Relaxed structures: amorphous SiO2/HfO2 with an oxide layer of 75% Al and 25% Mg

Each slab has the added oxide between SiO2 below and HfO2 above. Learned potentials melted, quenched and relaxed it. DFT then relaxed only its middle, for up to 12 steps.

A slab (Al6Hf24Mg2O107Si24), relaxed in r2SCAN:
163
Lattice="10.5 0 0 0 10.5 0 0 0 28" pbc="T T F"
O 8.34 2.939 5.032
O 9.342 5.638 5.271
O 2.795 9.296 5.462
O 4.373 0.968 5.62
O 0.444 3.66 5.63
O 0.24 7.899 5.595
Si 9.357 4.074 5.718
O 2.63 5.498 5.736
O 7.881 7.636 5.992
O 5.598 9.187 6.042
Si 9.432 7.019 6.139
O 2.979 3.093 6.236
O 5.832 3.13 6.16
Si 4.148 9.952 6.167
O 5.072 6.774 6.329
Si 1.552 8.604 6.335
Si 7.42 2.819 6.44
Si 1.805 4.212 6.362
Si 4.413 2.364 6.468
Si 6.339 7.835 6.606
Si 3.541 6.37 6.784
O 8.438 3.956 7.116
O 2.469 7.542 7.199
O 0.802 9.751 7.198
O 7.462 1.465 7.373
O 9.897 6.681 7.679
O 1.189 4.68 7.818
O 3.784 10.035 7.76
O 4.423 2.023 8.056
O 3.766 5.393 8.059
O 6.7 7.83 8.184
Si 0.62 0.262 8.437
O 9.77 1.144 8.424
O 1.883 1.278 8.438
Si 3.447 0.871 8.621
Si 0.252 5.694 8.679
Si 8.202 1.289 8.828
O 7.379 10.321 9.302
Si 7.428 8.632 9.439
O 1.433 6.466 9.48
Si 3.098 6.064 9.575
O 9.051 8.597 9.643
O 9.819 4.797 9.653
O 0.691 10 9.856
O 7.936 2.348 9.966
O 3.894 0.826 10.152
O 3.806 7.228 10.417
O 2.891 4.789 10.707
Si 9.946 9.446 10.706
O 6.975 7.689 10.752
Si 9.683 4.613 11.241
O 9.263 0.409 11.363
Si 8.436 1.85 11.425
O 2.838 9.431 11.506
Si 3.523 0.426 11.656
O 8.461 5.534 11.716
O 9.594 3.006 11.764
Si 7.145 6.515 11.889
O 10.349 8.446 11.859
O 0.518 5.042 11.997
Si 2.105 5.312 12.005
O 5.93 5.465 12.169
O 2.494 1.534 12.33
Si 3.371 8.098 12.269
O 2.22 6.874 12.405
O 7.263 1.924 12.451
O 4.781 0.368 12.657
O 4.883 8.056 12.789
Mg 0.356 1.757 12.962
O 4.905 3.172 13.186
O 7.463 7.24 13.338
Al 0.743 8.599 13.328
Al 6.19 0.99 13.42
O 2.57 4.468 13.367
Al 3.234 2.668 13.536
Si 5.721 4.544 13.524
O 0.522 10.398 13.584
O 7.24 9.978 13.69
Al 6.233 8.468 13.786
O 2.475 8.755 13.849
O 7.23 4.341 14.183
O 1.32 2.704 14.316
O 9.191 1.616 14.406
Mg 8.946 6.483 14.514
O 9.979 8.221 14.545
Hf 9.105 10.145 14.617
Si 1.514 4.255 14.738
O 4.904 5.274 14.715
O 0.304 5.313 14.787
O 3.467 1.505 14.946
Hf 2.181 10.423 14.997
O 6.206 1.627 15.091
Hf 7.979 2.892 15.335
O 5.765 8.456 15.434
O 2.419 4.321 16.072
O 0.586 10.189 16.101
O 9.435 3.95 16.354
O 8.542 9.78 16.473
Hf 4.753 1.361 16.55
Hf 4.539 5.114 16.636
O 9.009 6.646 16.6
O 3.393 10.043 16.65
Al 10.477 5.463 16.682
O 0.987 6.992 16.69
O 3.711 6.945 16.876
Hf 10.299 8.555 17.033
O 7.576 2.388 17.164
O 4.383 3.144 17.191
Hf 4.958 8.585 17.156
O 6.299 5.612 17.34
O 5.82 0.044 17.614
O 0.641 2.451 17.917
Hf 9.235 3.02 18.184
Hf 2.345 3.284 18.222
O 0.987 5.053 18.166
Hf 7.741 6.558 18.233
Hf 2.239 6.78 18.285
O 6.547 8.244 18.3
Hf 7.667 10.124 18.29
O 1.265 8.832 18.358
O 3.23 1.261 18.598
Al 2.579 10.043 18.571
O 3.498 5.061 18.696
O 9.01 8.433 18.697
O 8.821 4.932 18.819
O 3.655 8.568 18.846
O 8.924 1.121 18.852
O 2.379 3.154 20.42
O 7.631 3.154 20.41
O 2.381 6.653 20.422
O 7.632 6.653 20.41
O 2.379 10.156 20.421
O 7.63 10.155 20.411
O 4.905 3.149 20.616
O 10.158 3.151 20.611
O 4.906 6.649 20.614
O 10.159 6.651 20.609
O 4.905 10.149 20.616
O 10.157 10.149 20.612
Hf 3.792 1.4 20.908
Hf 9.044 1.4 20.896
Hf 3.792 4.899 20.907
Hf 9.044 4.9 20.895
Hf 3.794 8.399 20.906
Hf 9.045 8.399 20.895
Hf 1.127 3.149 22.003
Hf 6.381 3.149 21.997
Hf 1.127 6.649 22.003
Hf 6.381 6.648 21.997
Hf 1.127 10.149 22.004
Hf 6.381 10.148 21.998
O 2.422 1.403 22.38
O 5.235 1.399 22.429
O 7.674 1.402 22.368
O 10.481 1.4 22.424
O 2.421 4.9 22.379
O 5.234 4.899 22.428
O 7.674 4.902 22.366
O 10.48 4.901 22.425
O 2.422 8.402 22.377
O 5.234 8.398 22.428
O 7.673 8.401 22.365
O 10.48 8.398 22.425

A slab (Al6Hf24Mg2O107Si24), relaxed in r2SCAN:
163
Lattice="10.5 0 0 0 10.5 0 0 0 28" pbc="T T F"
O 6.88 1.986 5.121
O 9.453 3.037 5.11
O 0.9 5.006 5.214
O 8.8 5.603 5.335
O 7.811 8.13 5.356
O 8.746 0.333 5.494
O 3.539 5.602 5.512
O 6.226 5.941 5.614
Si 8.409 1.913 5.697
Si 9.922 4.499 5.73
O 1.839 7.519 5.725
O 4.389 0.881 5.773
O 4.967 3.49 5.819
Si 5.539 1.998 6.043
Si 2.026 5.938 5.978
Si 7.684 6.596 5.957
O 10.185 8.838 6.043
O 2.057 10.131 6.025
Si 4.941 5.082 6.13
Si 8.664 9.329 6.104
Si 1.22 8.806 6.467
Si 3.386 0.126 6.814
O 8.416 2.32 7.268
O 10.035 4.465 7.359
O 3.985 9.291 7.5
O 5.978 1.661 7.589
O 1.813 5.718 7.578
O 7.998 6.759 7.572
O 8.048 9.364 7.624
O 4.933 5.23 7.734
O 3.024 1.074 8.058
O 1.264 8.725 8.089
O 1.68 3.224 8.156
Si 0.859 4.606 8.273
O 5.887 7.891 8.283
Si 7.259 2.281 8.383
Si 7.469 8.053 8.423
Si 4.512 8.521 8.801
O 10.426 0.322 8.883
Si 2.777 2.347 8.991
O 6.665 3.692 9.041
Si 5.171 4.404 9.103
O 4.108 3.212 9.179
O 3.513 7.393 9.348
Si 0.732 9.49 9.374
O 7.845 1.304 9.497
O 0.572 4.948 9.815
Si 9.429 1.123 9.924
O 7.934 7.862 9.984
O 4.761 9.622 9.965
O 10.427 8.366 10.176
O 4.799 5.395 10.382
O 1.954 9.829 10.385
O 2.524 1.828 10.533
O 10.034 2.397 10.617
Si 3.719 6.588 10.743
Si 9.215 7.78 11.015
O 9.226 10.483 11.052
Si 0.754 5.503 11.316
O 2.269 6.157 11.331
Si 2.296 0.5 11.428
Si 4.786 9.286 11.537
O 9.895 6.408 11.563
O 4.386 7.716 11.767
Al 7.782 10.31 11.957
O 6.201 9.678 12.096
O 3.676 10.355 12.276
O 8.553 8.566 12.364
Mg 9.923 1.791 12.453
O 1.255 0.713 12.607
O 0.773 4.446 12.567
O 7.944 1.315 12.788
Si 8.986 8.758 13.993
Al 7.075 1.986 14.12
Si 0.838 3.999 14.145
O 9.817 10.12 14.128
Al 3.938 0.024 14.214
O 0.306 2.463 14.231
O 9.838 7.485 14.228
O 5.513 1.073 14.28
O 7.608 3.571 14.405
Hf 0.989 0.488 14.738
O 4.635 6.04 14.694
O 2.936 1.391 14.848
O 2.333 4.224 14.808
O 7.55 8.956 14.761
O 5.006 9.191 14.782
O 2.404 9.511 14.782
O 10.278 4.924 15.008
Hf 5.958 7.329 15.044
O 2.011 6.844 15.109
O 7.587 6.251 15.335
Al 0.306 6.597 15.271
Al 6.371 10.3 15.275
O 7.672 1.075 15.549
Al 3.26 5.682 15.677
Hf 8.225 4.588 15.931
Hf 2.947 2.753 16.292
Hf 2.109 8.476 16.555
O 0.886 10.362 16.704
O 4.078 4.322 16.812
O 0.306 7.506 16.782
O 1.23 3.116 16.958
O 5.848 7.554 16.967
O 6.018 10.406 17.056
O 6.865 3.45 17.167
O 3.215 6.774 17.246
Hf 7.566 1.413 17.509
O 9.432 4.927 17.592
Mg 7.291 8.708 17.823
O 3.929 1.897 17.869
O 9.315 2.099 17.961
O 3.436 9.216 17.986
O 8.522 10.195 18.062
Hf 5.262 3.593 18.345
O 8.298 7.273 18.417
Hf 10.415 0.128 18.52
Hf 0.122 3.564 18.525
Hf 4.704 7.212 18.534
Hf 4.7 0.096 18.6
Hf 10.091 6.891 18.588
O 5.605 5.433 18.999
O 0.644 8.787 19.04
O 6.175 1.754 19.063
O 0.982 1.723 19.179
O 0.917 5.332 19.159
O 5.832 8.878 19.164
O 4.827 0.079 20.738
O 10.076 0.077 20.735
O 4.826 3.577 20.739
O 10.075 3.572 20.73
O 4.826 7.077 20.738
O 10.074 7.075 20.731
O 2.107 0.075 20.929
O 7.357 0.081 20.933
O 2.106 3.578 20.926
O 7.355 3.579 20.932
O 2.105 7.076 20.93
O 7.355 7.08 20.938
Hf 0.992 1.826 21.211
Hf 6.241 1.829 21.222
Hf 0.993 5.325 21.212
Hf 6.243 5.329 21.223
Hf 0.993 8.826 21.214
Hf 6.244 8.83 21.221
Hf 3.579 0.076 22.321
Hf 8.83 0.079 22.321
Hf 3.577 3.576 22.321
Hf 8.831 3.576 22.319
Hf 3.58 7.075 22.322
Hf 8.833 7.077 22.322
O 2.434 1.829 22.737
O 4.877 1.826 22.698
O 7.686 1.83 22.746
O 10.129 1.827 22.691
O 2.434 5.326 22.743
O 4.878 5.328 22.697
O 7.688 5.327 22.748
O 10.129 5.324 22.687
O 2.435 8.827 22.744
O 4.877 8.826 22.694
O 7.687 8.833 22.748
O 10.129 8.822 22.69

A slab (Al6Hf24Mg2O107Si24), relaxed in r2SCAN:
163
Lattice="10.5 0 0 0 10.5 0 0 0 29" pbc="T T F"
O 8.882 0.385 5.308
O 0.942 1.291 5.401
O 3.593 0.827 5.535
O 0.524 9.231 5.53
O 6.196 0.616 5.62
O 0.556 6.672 5.762
Si 10.387 0.167 5.888
O 2.601 3.229 6.043
Si 2.325 1.642 6.144
O 7.774 2.646 6.101
Si 7.65 1.052 6.153
O 9.667 4.363 6.259
O 2.803 8.039 6.267
O 5.389 7.23 6.45
Si 1.197 8.036 6.383
Si 4.857 0.524 6.518
O 7.023 5.058 6.524
Si 0.125 5.529 6.828
Si 8.195 3.984 6.88
O 4.294 5.002 6.855
Si 5.708 5.776 7.111
Si 4.173 8.086 7.127
O 4.696 9.592 7.22
Si 2.924 4.26 7.258
O 10.269 0.291 7.498
O 1.544 5.079 7.488
O 7.701 0.554 7.705
O 2.305 1.253 7.747
O 4.858 1.587 7.776
O 9.619 6.216 7.922
O 0.794 8.129 7.98
O 8.791 8.791 8.402
Si 8.999 10.402 8.408
O 8.339 3.732 8.476
O 3.883 7.493 8.621
Si 3.509 1.893 8.654
O 3.242 3.494 8.663
O 5.988 5.991 8.699
Si 9.894 7.629 8.659
Si 5.035 6.94 9.638
O 9.301 0.389 9.901
Si 8.677 3.91 10.002
O 10.292 4.155 10.132
O 3.552 1.346 10.191
O 10.128 7.442 10.25
O 5.955 8.127 10.221
O 8.222 2.534 10.765
O 4.211 6.179 10.807
O 7.95 5.013 10.935
O 7.006 10.466 11.027
Si 8.335 0.934 11.087
O 1.5 2.566 11.208
O 3.941 3.618 11.319
Si 0.7 3.934 11.443
Si 6.753 8.889 11.407
Si 3.078 2.254 11.466
O 1.831 5.123 11.823
Si 3.527 5.096 11.77
Si 9.733 7.76 11.807
O 8.145 8.169 11.775
O 8.985 0.885 12.532
O 0.037 9.004 12.454
O 5.805 8.743 12.717
O 10.263 3.964 12.779
Hf 8.165 4.253 12.752
O 9.988 6.483 12.759
O 6.686 2.965 12.883
O 3.171 1.81 13.009
O 3.998 5.289 13.292
Al 9.967 10.304 13.412
Al 0.687 5.593 13.734
O 5.812 0.762 14.074
O 7.588 5.365 14.166
Si 6.489 2.207 14.277
O 1.849 6.942 14.341
O 0.677 0.639 14.395
Al 2.403 1.028 14.368
Hf 5.199 9.457 14.375
O 3.204 9.964 14.423
Al 3.514 6.267 14.624
O 1.765 4.269 14.661
Mg 3.704 3.578 14.865
O 9.021 9.836 14.9
O 4.208 7.795 15.143
O 7.832 2.231 15.181
O 5.534 3.046 15.329
O 10.18 5.237 15.288
Al 8.479 5.661 15.592
Hf 2.294 8.521 15.619
O 3.017 1.896 15.798
O 3.938 5.24 15.946
Si 0.756 4.134 15.975
O 8.325 7.339 15.992
Si 8.184 8.92 15.965
O 6.586 9.361 16.023
O 0.206 2.624 16.189
Hf 10.102 0.745 16.344
O 1.112 9.811 16.67
O 8.143 4.562 16.94
Hf 6.798 2.838 16.987
O 2.26 7.192 17.093
Al 3.767 1.249 17.23
O 8.946 9.404 17.319
O 3.604 9.943 17.297
O 8.449 1.517 17.422
O 1.281 4.64 17.404
O 5.505 1.244 17.519
Hf 4.49 5.842 17.714
O 5.693 4.386 17.85
O 5.345 7.659 17.853
Hf 5.598 9.552 17.984
O 0.255 0.812 18.501
O 9.968 6.363 18.595
Hf 1.841 9.944 18.692
O 2.88 1.482 18.788
Hf 1.512 6.627 18.802
Mg 1.681 3.301 18.882
Hf 8.593 4.907 18.859
Hf 8.915 8.166 18.939
O 3.055 5.078 19.043
Hf 9.195 1.83 19.179
O 7.451 3.061 19.229
O 10.134 3.552 19.195
O 2.886 8.231 19.217
O 0.388 8.552 19.203
O 7.188 9.671 19.217
O 7.494 6.612 19.283
O 4.804 10.043 20.145
O 4.812 3.042 20.404
O 4.818 6.527 20.393
O 8.259 1.186 20.858
Hf 3.773 1.347 20.891
O 2.334 3.055 20.917
O 8.198 4.789 20.91
O 8.345 8.353 20.881
O 2.327 10.173 20.883
Hf 3.844 4.773 20.977
O 2.271 6.519 20.954
Hf 3.822 8.251 20.96
Hf 6.739 3.041 21.228
Hf 6.739 6.544 21.227
Hf 6.739 10.042 21.231
O 5.851 4.792 21.846
O 5.849 1.291 21.853
O 10.324 3.032 21.884
O 10.323 6.537 21.887
O 5.848 8.291 21.854
O 10.323 10.036 21.896
Hf 9.261 1.29 22.6
Hf 9.263 4.79 22.587
Hf 9.261 8.29 22.596
O 2.901 1.288 22.773
Hf 1.575 3.037 22.82
O 2.903 4.792 22.772
Hf 1.576 6.538 22.823
O 2.905 8.29 22.784
Hf 1.576 10.035 22.826
O 8.047 3.039 22.947
O 8.045 6.534 22.943
O 8.044 10.036 22.953
O 0.536 1.29 23.669
O 0.536 4.785 23.66
O 0.535 8.284 23.668

A slab (Al6Hf24Mg2O107Si24), relaxed in r2SCAN:
163
Lattice="10.5 0 0 0 10.5 0 0 0 28" pbc="T T F"
O 8.595 2.858 5.029
O 0.786 3.398 5.205
O 10.207 0.818 5.293
O 5.875 2.416 5.35
O 2.65 5.409 5.368
O 3.262 2.797 5.504
Si 10.053 2.413 5.631
O 3.583 8.041 5.577
O 1.741 9.798 5.569
O 4.184 0.282 5.789
Si 7.246 3.088 5.93
Si 2.167 3.931 5.909
Si 4.482 1.883 6.035
O 9.866 8.601 5.987
O 5.073 6.066 6.141
Si 0.245 10.005 6.103
O 7.181 4.684 6.213
Si 3.532 6.531 6.181
O 7.477 7.368 6.179
Si 3.209 9.513 6.165
Si 6.567 6.095 6.716
Si 8.673 8.107 7.011
O 10.048 2.59 7.241
O 7.49 2.323 7.339
O 2.063 4.099 7.543
O 4.572 2.184 7.624
O 2.935 6.519 7.702
O 0.291 10.341 7.694
O 3.147 9.309 7.767
O 8.343 9.506 7.806
Si 8.811 2.454 8.261
O 6.499 6.269 8.337
O 8.938 7.068 8.281
Si 2.335 5.307 8.614
Si 9.527 10.202 8.703
O 8.741 3.777 9.127
O 9.044 1.172 9.188
Si 4.84 1.714 9.177
O 4.688 0.13 9.262
Si 7.681 6.795 9.324
Si 3.607 9.44 9.326
O 1.003 5.565 9.475
O 3.544 4.968 9.633
O 6.377 2.004 9.669
O 7.369 8.176 10.122
O 4.429 8.261 10.105
O 9.677 9.417 10.087
O 2.307 9.773 10.266
O 3.934 2.273 10.455
O 7.902 5.678 10.469
Si 8.573 4.228 10.649
Si 8.312 9.186 10.975
Si 7.015 1.619 11.11
Si 0.709 5.35 11.071
Si 3.468 5.11 11.241
O 7.581 0.121 11.251
O 10 4.328 11.367
O 7.958 2.936 11.494
O 0.28 6.792 11.579
O 1.996 4.596 11.714
Si 4.422 7.895 11.721
O 3.46 6.599 11.779
O 4.712 4.275 11.858
Si 2.205 9.801 11.907
Si 4.468 2.65 11.976
O 5.838 1.798 12.214
O 8.841 8.509 12.32
O 5.76 7.508 12.499
O 0.916 9.059 12.529
O 3.575 9.068 12.465
O 2.292 0.726 12.598
Si 10.322 7.898 12.675
O 7.623 5.283 13.118
O 3.767 2.6 13.435
Mg 8.236 3.429 13.584
Al 6.29 6.308 13.653
O 10.101 7.19 14.079
O 8.264 1.561 14.192
Al 8.802 6.056 14.287
Hf 3.233 0.666 14.414
O 5.094 0.205 14.497
O 9.599 4.532 14.521
O 5.139 5.56 14.749
Al 6.617 1.016 14.855
Hf 4.099 3.851 15.123
O 7.365 6.757 15.107
O 2.248 4.52 15.273
O 0.331 2.384 15.446
O 6.097 2.698 15.381
Al 0.525 4.16 15.427
Al 9.341 1.333 15.601
O 1.886 10.341 15.637
O 7.415 10.243 15.833
O 3.252 2.062 15.926
Hf 6.256 6.204 16.746
O 10.291 0.428 16.93
O 8.409 2.085 16.888
O 5.043 7.872 16.919
Hf 1.541 1.786 17.02
O 4.931 4.384 17.02
O 0.15 4.708 17.069
O 10.342 8.143 17.068
Al 1.122 9.477 17.084
Hf 6.421 9.474 17.306
O 5.605 0.939 17.428
Hf 6.572 2.867 17.47
O 7.574 4.761 17.457
O 2.275 8.197 17.535
Mg 1.002 6.524 17.575
O 7.438 7.591 17.698
O 2.26 0.246 18.103
O 2.732 2.773 18.37
Hf 9.289 4.284 18.54
Hf 9.11 1.018 18.644
O 2.584 5.972 18.625
Hf 3.833 7.736 18.579
Hf 9.149 8.147 18.619
O 7.843 9.906 18.65
Hf 4.029 1.023 18.671
Hf 3.783 4.453 18.72
O 0.014 2.59 18.927
O 5.172 6.129 19.016
O 4.865 9.583 19.028
O 7.884 2.695 19.095
O 5.178 2.775 19.134
O 10.029 6.223 19.08
O 10.372 9.749 19.179
O 9.224 0.942 20.748
O 9.219 4.442 20.75
O 3.973 0.936 20.754
O 3.97 4.44 20.752
O 3.972 7.94 20.755
O 9.222 7.933 20.752
O 6.501 0.936 20.941
O 6.497 4.436 20.942
O 6.499 7.937 20.943
O 1.249 0.935 20.951
O 1.247 4.436 20.955
O 1.249 7.93 20.953
Hf 0.135 2.685 21.236
Hf 5.383 2.685 21.233
Hf 0.133 6.183 21.242
Hf 5.383 6.186 21.232
Hf 0.136 9.683 21.235
Hf 5.383 9.687 21.236
Hf 2.72 0.934 22.34
Hf 7.97 0.936 22.332
Hf 2.721 4.434 22.341
Hf 7.967 4.435 22.333
Hf 2.721 7.932 22.342
Hf 7.968 7.935 22.334
O 4.014 2.685 22.706
O 9.261 2.688 22.705
O 4.017 6.186 22.709
O 9.262 6.185 22.713
O 4.014 9.688 22.712
O 9.262 9.689 22.702
O 1.572 2.684 22.767
O 6.82 2.686 22.759
O 1.574 6.183 22.773
O 6.821 6.186 22.758
O 1.572 9.682 22.765
O 6.822 9.687 22.76

A slab (Al6Hf24Mg2O107Si24), relaxed in r2SCAN:
163
Lattice="10.5 0 0 0 10.5 0 0 0 28" pbc="T T F"
O 2.804 2.815 5.093
O 8.186 3.61 5.074
O 5.684 2.677 5.24
O 4.209 0.537 5.303
O 9.304 6.249 5.33
O 0.268 4.088 5.414
O 7.726 0.898 5.458
O 0.856 7.983 5.515
Si 4.201 2.12 5.665
Si 7.235 2.443 5.748
Si 9.264 4.665 5.747
O 6.186 9.282 5.736
O 3.549 8.567 5.823
O 8.827 8.846 5.757
Si 1.425 3.113 5.984
Si 9.853 7.605 6.066
Si 4.667 9.713 6.124
Si 7.643 9.903 6.149
O 0.707 1.694 6.378
Si 2.077 8.446 6.499
O 1.689 9.894 7.103
O 4.124 2.274 7.271
O 8.797 4.752 7.302
O 7.365 2.613 7.371
O 1.978 3.761 7.369
Si 0.971 0.713 7.661
O 2.145 7.383 7.731
O 10.065 7.369 7.693
O 4.688 10.034 7.713
O 7.71 10.076 7.76
Si 2.926 2.761 8.238
Si 7.881 3.848 8.288
O 10.11 0.345 8.424
O 1.993 1.491 8.668
Si 0.854 7.152 8.696
O 6.168 8.177 8.842
O 6.823 4.96 8.93
Si 7.319 9.326 9.104
Si 5.066 9.389 9.15
O 3.624 3.413 9.491
O 1.022 5.893 9.596
O 0.718 8.539 9.613
Si 10.087 9.704 9.717
O 8.149 3.266 9.835
O 8.674 8.893 9.791
O 6.239 10.334 9.843
O 3.971 8.988 10.253
Si 6.973 4.439 10.479
O 0.291 3.926 10.929
Si 3.929 3.883 10.983
Si 1.217 5.209 11.049
O 5.484 4.311 11.065
O 10.13 10.378 11.185
O 2.83 5.035 11.295
Al 9.26 3.61 11.656
O 7.939 4.826 11.7
Si 4.231 8.822 11.865
O 3.766 2.672 12.028
O 9.039 1.979 12.2
O 5.299 7.623 12.244
O 0.725 6.187 12.287
Si 9.172 0.376 12.426
O 2.803 8.525 12.523
O 4.99 10.149 12.454
O 7.701 10.138 12.455
Al 1.597 7.487 13.181
O 1.473 3.319 13.318
Si 6.35 10.211 13.343
Si 2.895 2.49 13.365
O 9.709 4.111 13.471
O 2.609 0.905 13.631
O 7.503 6.769 13.632
Si 6.039 7.37 13.686
Mg 10.419 2.187 13.842
O 9.895 0.299 13.855
Al 0.777 5.043 14.037
O 2.25 6.192 14.202
O 6.357 0.949 14.339
O 6.97 3.503 14.265
Hf 8.2 5.063 14.364
O 0.867 8.562 14.395
O 6.203 8.903 14.378
O 3.458 3.153 14.722
O 5.154 6.476 14.673
O 10.03 6.207 14.932
Hf 2.186 10.083 15.054
Si 6.702 2.249 15.23
Al 3.534 6.758 15.218
O 3.489 8.521 15.441
O 0.908 1.633 15.631
Al 2.061 3.006 15.744
O 0.971 4.354 15.72
O 5.361 2.54 16.12
Hf 10.171 8.148 16.05
O 7.966 1.937 16.279
O 8.396 4.429 16.289
Mg 5.242 9.066 16.344
O 3.406 0.309 16.642
O 3.557 5.921 16.76
O 0.958 9.748 16.756
O 8.896 9.761 16.797
O 8.817 6.897 16.943
Hf 9.955 1.029 16.991
Hf 10.12 5.196 17.021
O 0.911 7.056 17.173
O 2.823 3.033 17.328
O 5.941 0.091 17.409
Hf 4.702 4.252 17.356
Al 4.782 1.383 17.52
O 10.099 3.043 17.679
O 6.38 5.125 17.762
O 6.356 8.158 17.789
Hf 7.753 3.232 18.096
O 5.783 2.717 18.396
Hf 2.429 6.453 18.396
Hf 7.523 6.695 18.428
Hf 7.546 9.879 18.363
Hf 2.369 10.186 18.352
O 0.839 1.043 18.577
O 1.006 4.974 18.632
O 8.534 1.242 18.748
Hf 1.403 3.021 18.735
O 3.141 8.341 18.797
O 8.749 4.907 18.888
O 3.636 1.145 18.959
O 3.689 4.871 18.998
O 8.683 8.327 19.054
O 2.304 3.063 20.568
O 7.554 3.071 20.571
O 2.309 6.569 20.567
O 7.557 6.568 20.573
O 2.307 10.075 20.572
O 7.558 10.068 20.572
O 4.832 3.067 20.765
O 10.082 3.069 20.768
O 4.835 6.569 20.769
O 10.085 6.567 20.762
O 4.837 10.069 20.763
O 10.084 10.068 20.77
Hf 3.718 1.317 21.056
Hf 8.97 1.318 21.056
Hf 3.721 4.817 21.051
Hf 8.968 4.818 21.056
Hf 3.723 8.319 21.053
Hf 8.971 8.317 21.056
Hf 1.056 3.067 22.155
Hf 6.303 3.067 22.156
Hf 1.057 6.566 22.151
Hf 6.307 6.567 22.159
Hf 1.056 10.068 22.157
Hf 6.306 10.068 22.155
O 2.349 1.319 22.531
O 7.598 1.32 22.527
O 2.351 4.817 22.521
O 7.6 4.819 22.531
O 2.351 8.32 22.523
O 7.601 8.318 22.529
O 5.157 1.317 22.582
O 10.408 1.318 22.583
O 5.158 4.818 22.58
O 10.409 4.82 22.581
O 5.159 8.321 22.584
O 10.41 8.315 22.582

A slab (Al6Hf24Mg2O107Si24), relaxed in r2SCAN:
163
Lattice="10.5 0 0 0 10.5 0 0 0 28" pbc="T T F"
O 7.322 1.73 5.058
O 6.641 9.567 5.137
O 9.236 10.458 5.166
O 7.495 7.1 5.324
O 0.609 8.67 5.283
O 7.77 4.581 5.375
O 1.306 0.767 5.526
Si 7.697 0.242 5.61
O 10.034 6.24 5.589
O 4.83 7.526 5.725
O 2.22 6.694 5.783
Si 0.179 10.134 5.821
Si 6.352 8.117 5.87
O 3.028 2.708 5.997
Si 7.357 3.101 5.964
Si 8.454 5.959 5.966
O 4.219 4.967 6.086
Si 0.727 7.261 6.083
Si 3.73 6.478 6.35
O 5.844 3.1 6.582
Si 1.938 1.7 6.698
Si 4.263 3.494 6.752
O 8.655 2.882 6.893
O 7.672 0.173 7.244
O 0.671 2.4 7.499
O 6.643 8.289 7.452
O 0.143 10.117 7.451
O 8.443 6.073 7.599
O 0.541 7.594 7.684
O 2.887 0.908 7.785
O 3.634 6.554 7.947
Si 9.725 2.888 8.08
O 3.903 3.24 8.345
Si 7.491 9.409 8.253
Si 0.024 8.908 8.532
O 10.012 4.357 8.715
O 8.88 8.811 8.736
Si 3.239 1.887 9.022
Si 8.972 5.533 9.044
O 5.463 5.069 9.228
Si 4.228 6.103 9.41
O 6.54 10.163 9.36
O 9.739 2.002 9.508
O 6.467 2.452 9.6
O 7.844 4.716 9.838
O 1.931 2.112 9.896
O 4.292 1.097 9.967
O 9.592 6.648 10.034
O 0.552 9.281 9.96
Si 5.941 0.971 10.09
Si 6.423 4.042 10.055
O 3.119 5.245 10.271
O 4.6 7.333 10.4
Si 0.469 1.981 10.615
Si 10.126 9.748 11.278
O 8.587 10.172 11.383
O 0.418 0.644 11.548
O 6.081 4.06 11.635
O 1.143 6.3 11.565
Si 10.115 6.823 11.584
O 5.961 0.689 11.684
O 0.588 3.173 11.716
Si 2.53 5.612 11.704
Si 4.39 7.94 11.933
O 3.472 9.207 11.954
Mg 3.858 0.555 12.056
O 10.225 8.36 12.113
Al 7.566 0.553 12.488
O 7.945 2.266 12.518
O 9.27 5.935 12.558
O 3.54 6.552 12.677
O 2.584 4.409 12.847
O 5.723 8.045 12.774
O 2.695 1.805 12.863
Si 6.847 3.354 12.895
Si 1.623 2.937 12.975
O 5.687 2.776 13.901
O 7.442 4.536 13.926
O 7.281 10.258 14.037
Al 8.535 5.982 14.103
Al 3.421 5.386 14.197
Al 6.539 8.557 14.223
O 0.805 3.146 14.331
O 7.706 7.376 14.578
O 4.84 5.332 15.177
Al 0.648 4.472 15.416
O 9.723 5.517 15.363
Hf 6.342 3.751 15.526
O 2.255 5.226 15.482
O 5.556 9.312 15.537
Al 6.733 0.34 15.689
O 7.547 2.049 15.739
O 7.743 4.293 16.947
O 8.03 0.02 16.962
O 0.075 3.721 16.989
O 2.977 7.526 16.998
O 2.995 0.297 17.116
O 5.586 0.7 17.081
O 10.495 0.385 17.192
Hf 9.154 1.972 17.166
O 5.08 3.715 17.173
Hf 4.086 5.786 17.166
O 5.426 7.261 17.237
O 0.131 7.442 17.244
Hf 4.205 9.181 17.235
O 8.146 7.426 17.269
Hf 9.219 5.758 17.463
Mg 4.144 1.918 17.66
Hf 9.341 9.065 17.651
O 2.488 5.423 18.42
Hf 1.54 0.385 18.586
O 7.848 2.156 18.625
O 2.496 2.292 18.617
Hf 1.571 7.393 18.607
Hf 6.71 0.394 18.743
Hf 6.543 3.915 18.731
Hf 6.724 7.365 18.733
Hf 1.231 3.789 18.761
O 2.595 9.114 18.887
O 7.793 5.607 19.018
O 5.317 9.232 18.997
O 10.453 2.155 19.112
O 5.214 5.554 19.079
O 10.493 5.572 19.102
O 7.879 9.153 19.078
O 5.378 2.112 19.239
O 0.109 9.155 19.182
O 1.18 0.378 20.814
O 6.429 0.378 20.804
O 1.179 3.876 20.811
O 6.427 3.881 20.804
O 1.18 7.382 20.81
O 6.428 7.378 20.802
O 3.901 0.382 20.996
O 9.154 0.379 21.004
O 3.898 3.879 20.996
O 9.152 3.88 21.003
O 3.902 7.38 21.003
O 9.151 7.382 20.998
Hf 5.018 2.131 21.283
Hf 10.269 2.13 21.295
Hf 5.015 5.629 21.285
Hf 10.265 5.632 21.289
Hf 5.018 9.131 21.283
Hf 10.27 9.129 21.294
Hf 2.436 0.379 22.395
Hf 7.681 0.378 22.39
Hf 2.431 3.878 22.393
Hf 7.679 3.879 22.39
Hf 2.431 7.379 22.394
Hf 7.678 7.379 22.389
O 1.137 2.131 22.771
O 3.581 2.129 22.812
O 6.385 2.132 22.757
O 8.826 2.129 22.816
O 1.134 5.633 22.762
O 3.576 5.625 22.814
O 6.381 5.63 22.761
O 8.824 5.632 22.813
O 1.139 9.128 22.769
O 3.582 9.132 22.813
O 6.386 9.13 22.758
O 8.828 9.127 22.817
